Relaxed structures: Sc2PdAg

One point defect at a time was put into Sc2PdAg: Ag vacancy; Sc-on-Ag antisite. The perfect cell has 32 atoms. Its lattice was held, and the atoms relaxed.

A neutral Ag vacancy in Sc2PdAg (P4/mmm), 32-atom cell, relaxed in r2SCAN:
{"group": "I4/mmm", "cell": {"a": 9.477, "c": 13.466}, "sites": [["Ag", "2b", 0, 0, 0.5], ["Ag", "4c", 0, 0.5, 0], ["Ag", "8h", 0.246, 0.246, 0.5], ["Pd", "4d", 0, 0.5, 0.25], ["Pd", "4e", 0, 0, 0.2519], ["Pd", "8f", 0.25, 0.25, 0.25], ["Sc", "16n", 0, 0.2446, 0.1277], ["Sc", "16n", 0, 0.2522, 0.3669]]}

A neutral Ag vacancy in Sc2PdAg (P4/mmm), 32-atom cell, relaxed in PBEsol:
{"group": "I4/mmm", "cell": {"a": 9.4, "c": 13.32}, "sites": [["Ag", "2b", 0, 0, 0.5], ["Ag", "4c", 0, 0.5, 0], ["Ag", "8h", 0.2456, 0.2456, 0.5], ["Pd", "4d", 0, 0.5, 0.25], ["Pd", "4e", 0, 0, 0.2524], ["Pd", "8f", 0.25, 0.25, 0.25], ["Sc", "16n", 0, 0.2443, 0.1274], ["Sc", "16n", 0, 0.2523, 0.3671]]}

A neutral Ag vacancy in Sc2PdAg (P4/mmm), 32-atom cell, relaxed in r2SCAN+D3(BJ)-ATM:
{"group": "I4/mmm", "cell": {"a": 9.452, "c": 13.373}, "sites": [["Ag", "2b", 0, 0, 0.5], ["Ag", "4c", 0, 0.5, 0], ["Ag", "8h", 0.2458, 0.2458, 0.5], ["Pd", "4d", 0, 0.5, 0.25], ["Pd", "4e", 0, 0, 0.2524], ["Pd", "8f", 0.25, 0.25, 0.25], ["Sc", "16n", 0, 0.244, 0.1272], ["Sc", "16n", 0, 0.2525, 0.3671]]}

A neutral Sc-on-Ag antisite in Sc2PdAg (P4/mmm), 32-atom cell, relaxed in r2SCAN:
{"group": "I4/mmm", "cell": {"a": 9.477, "c": 13.466}, "sites": [["Ag", "2b", 0, 0, 0.5], ["Ag", "4c", 0, 0.5, 0], ["Ag", "8h", 0.2391, 0.2391, 0], ["Pd", "4d", 0, 0.5, 0.25], ["Pd", "4e", 0, 0, 0.2367], ["Pd", "8f", 0.25, 0.25, 0.25], ["Sc", "2a", 0, 0, 0], ["Sc", "16n", 0, 0.2455, 0.3715], ["Sc", "16n", 0, 0.2569, 0.1351]]}

A neutral Sc-on-Ag antisite in Sc2PdAg (P4/mmm), 32-atom cell, relaxed in PBEsol:
{"group": "I4/mmm", "cell": {"a": 9.4, "c": 13.32}, "sites": [["Ag", "2b", 0, 0, 0.5], ["Ag", "4c", 0, 0.5, 0], ["Ag", "8h", 0.2408, 0.2408, 0], ["Pd", "4d", 0, 0.5, 0.25], ["Pd", "4e", 0, 0, 0.2396], ["Pd", "8f", 0.25, 0.25, 0.25], ["Sc", "2a", 0, 0, 0], ["Sc", "16n", 0, 0.2462, 0.3711], ["Sc", "16n", 0, 0.2559, 0.1342]]}

A neutral Sc-on-Ag antisite in Sc2PdAg (P4/mmm), 32-atom cell, relaxed in r2SCAN+D3(BJ)-ATM:
{"group": "I4/mmm", "cell": {"a": 9.452, "c": 13.373}, "sites": [["Ag", "2b", 0, 0, 0.5], ["Ag", "4c", 0, 0.5, 0], ["Ag", "8h", 0.2394, 0.2394, 0], ["Pd", "4d", 0, 0.5, 0.25], ["Pd", "4e", 0, 0, 0.2367], ["Pd", "8f", 0.25, 0.25, 0.25], ["Sc", "2a", 0, 0, 0], ["Sc", "16n", 0, 0.2454, 0.3717], ["Sc", "16n", 0, 0.2569, 0.1348]]}
